Relaxed point defects in SrLa3Hf2Ru2O12 (P1)

Each is one defect in a periodic cell, named by the atoms that it adds and removes. Nearby atoms may have rearranged, and its site needn't be the most stable one. Unless it was free, the lattice is the bulk crystal's, which may come from another functional.

One O vacancy (Hf8La12O47Ru8Sr4, net moment 4 μB), relaxed in r2SCAN:
79
Lattice="5.575 5.735 8.0151 11.3364 -0.0501 0.0034 -5.6255 5.8236 -8.043" pbc="T T T"
La 0.017 5.993 -6.09
La 5.648 6.032 -6.051
O 2.405 5.694 -6.034
O -3.238 5.815 -5.999
O 4.034 7.436 -4.35
O 4.567 4.65 -4.339
O -1.112 4.69 -4.344
Hf 2.86 5.772 -4.051
Ru -0.207 8.488 -4.05
Ru 0.02 2.899 -4.002
Ru 5.704 2.88 -4
Hf 8.518 5.707 -4.01
Ru 5.666 8.647 -4.018
O 1.148 6.95 -3.682
O 1.71 4.111 -3.623
O 7.396 4.116 -3.613
O 6.938 6.987 -3.632
La 8.443 2.521 -1.98
La 2.785 2.591 -2.004
O 5.157 3.05 -1.977
O -0.532 3.056 -1.984
La 0.054 5.498 -2.05
La 5.704 5.484 -2.016
O 3.313 5.927 -2.025
O 9.02 5.92 -2.027
La 2.732 8.427 -2.025
O -0.568 8.764 -2.042
O 5.145 8.779 -2.024
La 8.402 8.372 -1.93
O 1.136 1.24 -0.395
O 6.816 1.204 -0.393
O 7.317 4.041 -0.396
O 1.648 4.078 -0.405
O 1.133 7.009 -0.43
O 6.779 6.972 -0.392
O 7.243 9.848 -0.389
O 1.59 9.858 -0.416
Ru 2.826 0.014 -0.023
Hf 5.635 2.872 0.031
Hf 11.305 2.862 0.028
Ru 8.478 5.748 -0.02
Ru 2.81 5.771 -0.026
Hf 5.605 8.645 0.013
Hf 11.293 8.61 0.014
O 9.69 1.641 0.299
O 4.011 1.676 0.27
O 4.55 4.598 0.343
O 10.207 4.578 0.339
O 3.979 7.425 0.305
O 9.647 7.413 0.324
O 4.471 10.345 0.278
O 10.184 10.333 0.283
O 6.023 2.609 2.036
O 11.732 2.679 2.023
Sr 2.852 3.078 1.98
Sr 8.503 3.069 2.002
O 2.275 5.627 1.977
O 7.926 5.6 1.985
La 5.549 6.044 2.033
La 11.218 6.016 2.03
O 6.038 8.517 1.984
O 11.737 8.483 1.977
Sr 2.848 8.906 1.986
Sr 8.505 8.874 2.011
O 4.408 4.456 3.628
O 10.134 4.557 3.671
O 3.961 7.352 3.653
O 9.633 7.375 3.665
Hf 2.776 5.708 3.965
Hf 8.446 5.716 3.966
O 12.917 4.027 4.427
O 6.769 6.895 4.356
O 12.462 6.865 4.376
O 7.328 4.104 4.507
La 5.687 5.435 5.998
La 11.296 5.447 5.998
O 14.613 5.788 5.975
O 8.946 5.898 5.985
Ru 14.089 5.702 7.991
